Relaxed structures: Pbam Bi2Al4O9(010) on Cmc21 Bi2SiO5(100)

2 cells of Bi2Al4O9(010) on 3 of Bi2SiO5(100), with [001] along [010]; the film is strained by +3.5% and −3.7% in the plane and −0.2% along its normal. The learned potential PET-MAD placed the film on the substrate, for up to three pairs of terminations. DFT then relaxed up to 6 Å on each side of the interface, with the rest of the substrate held and the rest of the film rigid, and the same atoms of each slab alone.

The interface (40 Al, 56 Bi, 180 O and 18 Si atoms), relaxed in r2SCAN+rVV10:
294
Lattice="0 5.467 0 -15.9303 0 0 0 0 60.48" pbc="T T F"
O -11.598 0.545 7.229
O -6.288 0.545 7.229
O -0.978 0.545 7.229
O -14.254 4.925 7.23
O -8.944 4.925 7.23
O -3.634 4.925 7.23
Bi -13.354 0.997 8.218
Bi -8.044 0.997 8.218
Bi -2.734 0.997 8.218
Bi -10.701 4.471 8.217
Bi -5.391 4.471 8.217
Bi -0.081 4.471 8.217
O -15.433 0.622 9.654
O -10.123 0.622 9.654
O -4.813 0.622 9.654
O -12.776 4.851 9.656
O -7.466 4.851 9.656
O -2.156 4.851 9.656
O -11.79 2.574 10.56
O -6.48 2.574 10.56
O -1.17 2.574 10.56
O -14.447 2.9 10.56
O -9.136 2.9 10.56
O -3.826 2.9 10.56
Si -15.662 1.761 10.772
Si -10.352 1.761 10.772
Si -5.041 1.761 10.772
Si -13.007 3.71 10.772
Si -7.697 3.71 10.772
Si -2.386 3.71 10.772
O -15.591 1.185 12.278
O -10.281 1.185 12.278
O -4.971 1.185 12.278
O -12.936 4.289 12.276
O -7.626 4.289 12.276
O -2.316 4.289 12.276
Bi -13.254 1.211 13.291
Bi -7.944 1.211 13.291
Bi -2.634 1.211 13.291
Bi -15.909 4.256 13.291
Bi -10.599 4.256 13.291
Bi -5.289 4.256 13.291
O -11.825 0.052 14.573
O -6.514 0.052 14.573
O -1.204 0.052 14.573
O -14.48 2.681 14.585
O -9.17 2.681 14.585
O -3.86 2.681 14.585
O -11.825 2.786 14.585
O -6.514 2.786 14.585
O -1.204 2.786 14.585
O -14.48 5.415 14.573
O -9.17 5.415 14.573
O -3.86 5.415 14.573
Bi -15.909 1.523 15.868
Bi -10.599 1.523 15.868
Bi -5.289 1.523 15.868
Bi -13.254 3.944 15.868
Bi -7.944 3.944 15.868
Bi -2.634 3.944 15.868
O -12.883 1.783 16.974
O -7.573 1.783 16.974
O -2.263 1.783 16.974
O -15.538 3.684 16.974
O -10.228 3.684 16.974
O -4.918 3.684 16.974
O -14.409 0.13 18.363
O -9.098 0.13 18.363
O -3.788 0.13 18.363
Si -12.992 0.979 18.363
Si -7.682 0.979 18.363
Si -2.372 0.979 18.363
Si -15.647 4.488 18.363
Si -10.337 4.488 18.363
Si -5.027 4.488 18.363
O -11.753 5.337 18.363
O -6.443 5.337 18.363
O -1.133 5.337 18.363
O -12.883 1.783 19.752
O -7.573 1.783 19.752
O -2.263 1.783 19.752
O -15.538 3.684 19.752
O -10.228 3.684 19.752
O -4.918 3.684 19.752
Bi -15.909 1.523 20.858
Bi -10.599 1.523 20.858
Bi -5.289 1.523 20.858
Bi -13.254 3.944 20.858
Bi -7.944 3.944 20.858
Bi -2.634 3.944 20.858
O -14.48 2.681 22.141
O -9.17 2.681 22.141
O -3.86 2.681 22.141
O -11.825 2.786 22.141
O -6.514 2.786 22.141
O -1.204 2.786 22.141
O -11.825 0.052 22.153
O -6.514 0.052 22.153
O -1.204 0.052 22.153
O -14.48 5.415 22.153
O -9.17 5.415 22.153
O -3.86 5.415 22.153
Bi -13.254 1.211 23.435
Bi -7.944 1.211 23.435
Bi -2.634 1.211 23.435
Bi -15.909 4.256 23.435
Bi -10.599 4.256 23.435
Bi -5.289 4.256 23.435
O -5.048 1.091 24.408
O -13.017 4.378 24.409
O -15.382 0.913 24.553
O -7.413 4.561 24.557
O -10.248 0.854 24.748
O -2.285 4.615 24.747
O -1.139 2.471 25.704
O -9.104 3.001 25.7
Si -15.62 1.695 25.946
Si -5.09 1.754 25.871
Si -10.31 1.917 25.945
O -11.742 2.712 25.948
Si -2.347 3.555 25.946
Si -13.056 3.714 25.872
Si -7.652 3.773 25.947
O -3.777 2.757 25.951
O -6.45 2.641 26.092
O -14.415 2.823 26.094
O -4.899 0.667 27.056
O -12.863 4.797 27.059
O -15.761 0.833 27.29
O -7.794 4.627 27.295
O -10.082 1.385 27.463
O -2.12 4.091 27.464
Bi -2.206 0.627 28.017
Bi -10.174 4.851 28.023
Bi -13.657 0.205 28.807
Bi -5.69 5.27 28.81
O -3.715 0.142 29.508
O -11.683 5.337 29.509
O -8.963 0.011 29.693
O -0.997 0.018 29.691
O -6.398 1.596 29.681
O -14.366 3.886 29.691
Bi -8.359 2.065 29.924
Bi -0.398 3.426 29.941
Bi -2.159 0.368 31.591
Bi -10.122 5.143 31.6
O -8.819 1.339 31.958
O -0.578 1.631 32.05
O -0.848 4.184 31.967
O -8.534 3.898 32.069
Al -8.905 2.625 33.196
Al -0.942 2.892 33.197
O -10.646 2.77 33.702
O -2.682 2.753 33.701
O -10.522 0.042 33.891
O -2.557 0.014 33.889
Al -11.529 1.423 34.61
Al -3.551 1.403 34.634
O -7.872 2.498 34.604
O -15.837 3.006 34.604
Al -11.516 4.119 34.636
Al -3.564 4.101 34.61
O -12.697 0.037 34.973
O -4.731 0.019 34.973
O -4.796 2.75 34.984
O -12.761 2.773 34.985
Al -6.469 2.702 35.638
Al -14.434 2.818 35.638
Bi -8.867 0.066 35.731
Bi -0.904 5.459 35.732
O -10.534 1.414 36.163
O -2.575 1.385 36.178
O -10.541 4.139 36.18
O -2.57 4.109 36.164
O -14.587 1.429 36.761
O -6.583 1.375 36.816
O -14.55 4.148 36.814
O -6.623 4.093 36.759
Bi -12.985 0.075 37.124
Bi -5.021 5.446 37.124
Al -2.362 2.748 37.272
Al -10.327 2.774 37.272
O -8.672 2.759 37.829
O -0.707 2.764 37.83
O -8.683 0.033 37.905
O -0.719 0.026 37.905
Al -15.544 1.442 38.497
Al -7.579 1.442 38.497
O -11.559 2.755 38.498
O -3.594 2.755 38.498
Al -15.542 4.083 38.499
Al -7.577 4.083 38.499
O -14.431 0.029 39.066
O -6.465 0.029 39.066
O -14.44 2.763 39.196
O -6.475 2.763 39.196
Bi -10.187 0.037 39.809
Bi -2.222 0.037 39.809
Al -12.766 2.758 39.766
Al -4.801 2.758 39.766
O -8.585 1.385 40.178
O -0.62 1.385 40.178
O -8.585 4.131 40.169
O -0.619 4.131 40.169
O -12.57 1.384 40.862
O -4.604 1.384 40.862
O -12.563 4.127 40.865
O -4.598 4.127 40.865
Bi -14.169 0.028 41.225
Bi -6.204 0.028 41.225
Al -8.785 2.763 41.268
Al -0.82 2.763 41.268
O -10.459 2.766 41.838
O -2.493 2.766 41.838
O -10.448 0.03 41.968
O -2.483 0.03 41.968
Al -11.561 1.444 42.538
Al -3.595 1.444 42.538
O -15.54 2.766 42.534
O -7.575 2.766 42.534
Al -11.558 4.086 42.536
Al -3.593 4.086 42.536
O -12.672 0.034 43.104
O -4.707 0.034 43.104
O -12.664 2.765 43.233
O -4.699 2.765 43.233
Bi -8.95 0.028 43.85
Bi -0.985 0.028 43.85
Al -14.336 2.767 43.805
Al -6.371 2.767 43.805
O -10.553 1.396 44.209
O -2.588 1.396 44.209
O -10.549 4.141 44.216
O -2.583 4.141 44.216
O -14.537 1.399 44.906
O -6.571 1.399 44.906
O -14.538 4.142 44.899
O -6.573 4.142 44.899
Bi -12.935 0.026 45.264
Bi -4.97 0.026 45.264
Al -10.353 2.765 45.31
Al -2.388 2.765 45.31
O -8.679 2.762 45.88
O -0.714 2.762 45.88
O -8.689 0.03 46.01
O -0.724 0.03 46.01
Al -15.544 1.442 46.578
Al -7.579 1.442 46.578
O -11.559 2.755 46.579
O -3.594 2.755 46.579
Al -15.542 4.083 46.58
Al -7.577 4.083 46.58
O -14.431 0.029 47.147
O -6.465 0.029 47.147
O -14.429 2.76 47.254
O -6.464 2.76 47.254
Al -12.774 2.796 47.851
Al -4.809 2.796 47.851
Bi -10.178 5.436 47.887
Bi -2.213 5.436 47.887
O -8.601 1.364 48.202
O -0.636 1.364 48.202
O -8.533 4.106 48.294
O -0.568 4.106 48.294
O -12.535 4.169 48.949
O -4.57 4.169 48.949
O -12.561 1.422 48.966
O -4.596 1.422 48.966
Bi -14.329 0.133 49.326
Bi -6.364 0.133 49.326
Al -8.675 2.689 49.37
Al -0.71 2.689 49.37
O -10.397 0.081 50.011
O -2.432 0.081 50.011
O -10.278 2.807 50.141
O -2.313 2.807 50.141
O -15.175 2.315 50.257
O -7.21 2.315 50.257
Al -11.51 1.479 50.487
Al -3.545 1.479 50.487
Al -11.522 4.165 50.478
Al -3.557 4.165 50.478
O -12.445 2.833 51.332
O -4.479 2.833 51.332
O -12.247 0.116 51.486
O -4.282 0.116 51.486
Al -14.229 2.784 51.657
Al -6.264 2.784 51.657
O -14.744 4.416 51.997
O -6.779 4.416 51.997
O -14.368 1.737 53.035
O -6.403 1.737 53.035
Bi -13.477 5.42 53.234
Bi -5.512 5.42 53.234

The strained slab of Pbam Bi2Al4O9(010) alone (40 Al, 20 Bi and 90 O atoms), relaxed in r2SCAN+rVV10:
150
Lattice="0 5.467 0 -15.9303 0 0 0 0 34.56" pbc="T T F"
Bi -9.651 5.429 6.581
Bi -1.686 5.429 6.581
O -8.729 1.732 6.78
O -0.764 1.732 6.78
O -8.364 4.42 7.784
O -0.399 4.42 7.784
Al -8.879 2.791 8.148
Al -0.914 2.791 8.148
O -10.836 0.119 8.354
O -2.871 0.119 8.354
O -10.666 2.837 8.475
O -2.701 2.837 8.474
Al -11.6 1.484 9.328
Al -3.635 1.484 9.328
Al -11.587 4.168 9.336
Al -3.622 4.167 9.336
O -15.905 2.335 9.557
O -7.94 2.335 9.557
O -12.832 2.81 9.674
O -4.867 2.81 9.674
O -12.72 0.082 9.794
O -4.755 0.082 9.794
Al -14.439 2.699 10.448
Al -6.474 2.699 10.448
Bi -8.798 0.134 10.483
Bi -0.833 0.134 10.483
O -10.554 1.429 10.853
O -2.589 1.428 10.854
O -10.574 4.173 10.868
O -2.61 4.174 10.869
O -14.574 4.114 11.525
O -6.609 4.114 11.525
O -14.498 1.376 11.618
O -6.534 1.376 11.618
Bi -12.933 5.443 11.921
Bi -4.968 5.443 11.921
Al -10.337 2.801 11.969
Al -2.372 2.801 11.969
O -8.674 0.047 12.641
O -0.71 0.047 12.641
O -8.68 2.767 12.564
O -0.715 2.767 12.564
Al -15.536 1.447 13.242
Al -7.571 1.447 13.242
O -11.552 2.76 13.243
O -3.587 2.76 13.243
Al -15.534 4.088 13.244
Al -7.569 4.088 13.244
O -14.423 0.034 13.811
O -6.458 0.034 13.811
O -14.432 2.768 13.941
O -6.467 2.768 13.941
Al -12.759 2.763 14.511
Al -4.793 2.763 14.511
Bi -10.18 0.042 14.555
Bi -2.214 0.042 14.555
O -8.577 1.389 14.923
O -0.612 1.389 14.923
O -8.577 4.136 14.914
O -0.612 4.136 14.914
O -12.562 1.389 15.608
O -4.597 1.389 15.608
O -12.556 4.132 15.61
O -4.59 4.132 15.61
Bi -14.161 0.033 15.97
Bi -6.196 0.033 15.97
Al -8.777 2.768 16.014
Al -0.812 2.768 16.014
O -10.451 2.771 16.584
O -2.486 2.771 16.584
O -10.44 0.035 16.714
O -2.475 0.035 16.714
Al -11.553 1.449 17.284
Al -3.588 1.449 17.284
O -15.532 2.771 17.28
O -7.567 2.771 17.28
Al -11.55 4.09 17.282
Al -3.585 4.09 17.282
O -12.664 0.039 17.85
O -4.699 0.039 17.85
O -12.656 2.77 17.979
O -4.691 2.77 17.979
Bi -8.943 0.033 18.596
Bi -0.978 0.033 18.596
Al -14.329 2.771 18.55
Al -6.364 2.771 18.55
O -10.546 1.401 18.955
O -2.58 1.401 18.955
O -10.541 4.146 18.962
O -2.576 4.146 18.962
O -14.53 4.147 19.644
O -6.565 4.147 19.644
O -14.529 1.404 19.651
O -6.564 1.404 19.651
Bi -12.927 0.031 20.009
Bi -4.962 0.031 20.009
Al -10.345 2.77 20.056
Al -2.38 2.77 20.056
O -8.672 2.767 20.626
O -0.706 2.767 20.626
O -8.681 0.035 20.756
O -0.716 0.035 20.756
Al -15.536 1.447 21.324
Al -7.571 1.447 21.324
O -11.552 2.76 21.325
O -3.587 2.76 21.325
Al -15.534 4.088 21.325
Al -7.569 4.088 21.325
O -14.423 0.034 21.892
O -6.458 0.034 21.892
O -14.421 2.765 22
O -6.456 2.765 22
Al -12.766 2.801 22.596
Al -4.801 2.801 22.596
Bi -10.171 5.44 22.633
Bi -2.205 5.44 22.633
O -8.593 1.368 22.947
O -0.628 1.368 22.947
O -8.526 4.111 23.04
O -0.56 4.111 23.04
O -12.553 1.427 23.712
O -4.588 1.427 23.712
O -12.527 4.174 23.694
O -4.562 4.174 23.694
Bi -14.321 0.138 24.072
Bi -6.356 0.138 24.072
Al -8.667 2.694 24.115
Al -0.702 2.694 24.115
O -10.389 0.085 24.756
O -2.424 0.085 24.756
O -10.27 2.812 24.887
O -2.305 2.812 24.887
O -15.167 2.32 25.003
O -7.202 2.32 25.003
Al -11.502 1.484 25.232
Al -3.537 1.484 25.232
Al -11.514 4.17 25.224
Al -3.549 4.17 25.224
O -12.437 2.838 26.078
O -4.472 2.838 26.078
O -12.239 0.12 26.232
O -4.274 0.12 26.232
Al -14.221 2.789 26.403
Al -6.256 2.789 26.403
O -14.736 4.421 26.743
O -6.771 4.421 26.743
O -14.36 1.742 27.781
O -6.395 1.742 27.781
Bi -13.469 5.425 27.979
Bi -5.504 5.425 27.979
